Relaxed point defects in CdAs2O6 (P63/mcm)

Each is one defect in a periodic cell, named by the atoms that it adds and removes. Nearby atoms may have rearranged, and its site needn't be the most stable one. Unless it was free, the lattice is the bulk crystal's, which may come from another functional.

One interstitial H atom (As16Cd8HO48, charge +1), loosely relaxed in r2SCAN+rVV10:
73
Lattice="9.6371 0 0 4.8185 8.346 0 0 0 9.8968" pbc="T T T"
O 3.912 1.55 1.001
O 8.731 1.568 1.008
O 1.522 2.621 1.004
O 6.331 2.596 1.003
O 4.212 4.158 0.998
O 9.033 4.174 1.003
O 6.338 5.703 1.011
O 11.15 5.733 1.003
O 3.908 6.761 1.009
O 8.729 6.779 1.007
O 11.464 8.339 1.003
O 6.596 8.331 1.142
H 6.946 8.332 2.099
Cd 7.235 4.141 2.474
Cd 12.052 4.188 2.473
Cd 9.72 8.338 2.471
Cd 14.178 8.338 2.497
O 6.64 8.337 3.806
O 3.92 1.553 3.885
O 8.715 1.575 3.916
O 6.323 2.599 3.92
O 11.136 2.611 3.89
O 4.21 4.164 3.909
O 9.029 4.167 3.91
O 6.318 5.719 3.89
O 11.141 5.732 3.918
O 8.738 6.776 3.887
O 13.533 6.755 3.917
O 11.464 8.339 3.915
As 2.408 1.392 4.896
As 4.812 2.774 4.93
As 9.635 2.782 4.933
As 4.818 5.55 4.932
As 9.632 5.557 4.93
As 7.225 6.937 4.896
As 7.224 1.39 4.956
As 12.039 6.943 4.955
O 0.9 1.533 5.92
O 3.301 2.597 5.94
O 8.12 5.734 5.942
O 5.717 6.797 5.922
O 7.813 8.337 5.91
O 5.708 1.551 5.96
O 8.135 2.601 5.971
O 5.42 4.165 5.957
O 10.24 4.166 5.957
O 3.316 5.73 5.968
O 10.526 6.78 5.961
O 12.648 8.338 5.966
Cd 2.413 4.177 7.383
Cd 7.232 4.158 7.385
Cd 4.821 8.337 7.388
Cd 9.612 8.338 7.395
O 3.332 2.611 8.829
O 8.139 2.605 8.848
O 3.322 5.729 8.848
O 8.148 5.723 8.839
O 0.903 1.521 8.897
O 5.719 1.549 8.851
O 5.44 4.176 8.856
O 10.258 4.156 8.854
O 5.719 6.816 8.901
O 10.535 6.784 8.853
O 7.792 8.337 8.927
O 12.664 8.339 8.852
As 7.234 1.385 9.863
As 2.431 1.45 9.858
As 4.843 2.782 9.874
As 9.632 2.782 9.884
As 9.66 5.55 9.876
As 4.816 5.553 9.885
As 7.243 6.884 9.87
As 12.051 6.946 9.863

One interstitial H atom (As16Cd8HO48, charge -1), loosely relaxed in r2SCAN+rVV10:
73
Lattice="9.6371 0 0 4.8185 8.346 0 0 0 9.8968" pbc="T T T"
O 1.73 0.009 0.918
O 6.629 0.009 1.01
O 3.916 1.619 0.964
O 8.737 1.559 1.015
O 6.327 2.633 1.002
O 11.144 2.623 1.006
O 4.207 4.204 1.009
O 9.023 4.162 1.006
O 6.326 5.743 1.003
O 11.143 5.731 1.002
O 8.734 6.746 0.964
O 13.556 6.805 1.015
Cd 0.03 0.01 2.474
H 3.178 0.029 2.478
Cd 4.893 0.013 2.47
Cd 2.411 4.175 2.475
Cd 7.226 4.191 2.473
O 6.624 0.011 3.939
O 8.736 1.56 3.934
O 6.328 2.637 3.947
O 11.146 2.625 3.944
O 4.208 4.204 3.943
O 9.022 4.161 3.937
O 6.324 5.746 3.94
O 11.143 5.734 3.944
O 13.554 6.807 3.934
O 1.726 0.012 4.034
O 3.918 1.622 3.986
O 8.732 6.749 3.98
As 2.416 1.414 4.988
As 7.223 1.404 4.958
As 4.811 2.811 4.987
As 9.637 2.783 4.956
As 4.818 5.587 4.958
As 9.624 5.554 4.979
As 7.23 6.957 4.984
As 12.042 6.961 4.956
O 3.026 0.01 6.001
O 7.829 0.01 5.981
O 5.731 1.582 5.998
O 10.534 1.588 6.004
O 3.299 2.64 6.029
O 8.133 2.611 5.983
O 5.42 4.197 5.992
O 10.238 4.174 5.991
O 8.113 5.725 6.02
O 12.948 5.752 5.982
O 5.714 6.783 6.005
O 10.546 6.783 5.992
Cd 4.832 0.009 7.422
Cd 9.631 0.011 7.422
Cd 7.222 4.166 7.421
Cd 12.037 4.201 7.422
O 3.027 0.012 8.843
O 10.532 1.583 8.84
O 3.295 2.642 8.821
O 8.117 5.727 8.818
O 5.716 6.781 8.841
O 7.829 0.009 8.865
O 5.73 1.581 8.851
O 8.131 2.614 8.861
O 5.421 4.195 8.851
O 10.236 4.172 8.854
O 12.95 5.752 8.86
O 10.548 6.784 8.852
As 2.412 1.412 9.858
As 7.225 1.404 9.888
As 4.81 2.813 9.861
As 9.636 2.78 9.888
As 4.817 5.583 9.887
As 9.625 5.555 9.862
As 7.234 6.956 9.858
As 12.044 6.959 9.888

One interstitial H atom (As16Cd8HO48, atomic moments summing to 0.6 μB), loosely relaxed in r2SCAN+rVV10:
73
Lattice="9.6371 0 0 4.8185 8.346 0 0 0 9.8968" pbc="T T T"
As 12.044 6.953 0.001
O 6.624 0.002 1.022
O 3.93 1.546 0.983
O 8.742 1.564 1.016
O 6.327 2.613 1.013
O 11.149 2.631 0.983
O 4.209 4.166 1.016
O 9.027 4.177 1.013
O 6.326 5.729 1.011
O 11.143 5.735 1.027
O 3.918 6.783 1.022
O 8.729 6.791 1.013
O 6.597 8.339 0.978
Cd 4.813 0.002 2.472
Cd 9.639 0.005 2.473
H 2.379 1.382 2.472
Cd 2.411 4.169 2.473
Cd 7.227 4.174 2.472
O 6.623 0.003 3.921
O 8.743 1.566 3.933
O 6.331 2.615 3.932
O 4.212 4.168 3.933
O 9.026 4.176 3.934
O 6.327 5.73 3.929
O 11.142 5.736 3.924
O 3.917 6.783 3.921
O 8.73 6.791 3.932
O 3.93 1.55 3.96
O 11.151 2.64 3.966
O 6.602 8.343 3.963
As 7.231 1.39 4.949
As 4.818 5.565 4.948
As 9.634 5.569 4.95
As 12.046 6.957 4.944
As 2.408 1.396 4.981
As 4.824 2.782 4.964
As 9.635 2.789 4.966
As 7.222 6.95 4.963
O 5.732 1.563 5.982
O 10.536 1.566 5.995
O 3.316 2.613 5.995
O 8.128 2.611 5.979
O 5.425 4.175 5.977
O 10.232 4.186 5.986
O 8.128 5.737 5.979
O 12.945 5.735 5.968
O 5.714 6.776 5.984
O 10.539 6.79 5.968
O 7.831 8.344 5.99
O 12.655 8.345 5.97
Cd 4.828 0.001 7.42
Cd 7.227 4.174 7.42
Cd 12.041 4.183 7.421
Cd 14.449 8.338 7.422
O 10.535 1.567 8.847
O 3.313 2.612 8.848
O 7.831 8.342 8.846
O 5.733 1.565 8.861
O 8.127 2.614 8.863
O 5.423 4.173 8.863
O 10.235 4.184 8.862
O 8.131 5.734 8.863
O 12.943 5.734 8.873
O 5.714 6.769 8.857
O 10.539 6.791 8.871
O 12.654 8.343 8.875
As 2.408 1.391 9.859
As 7.233 1.391 9.894
As 4.82 2.783 9.879
As 9.633 2.787 9.878
As 4.814 5.559 9.893
As 9.638 5.571 9.895
As 7.224 6.95 9.876
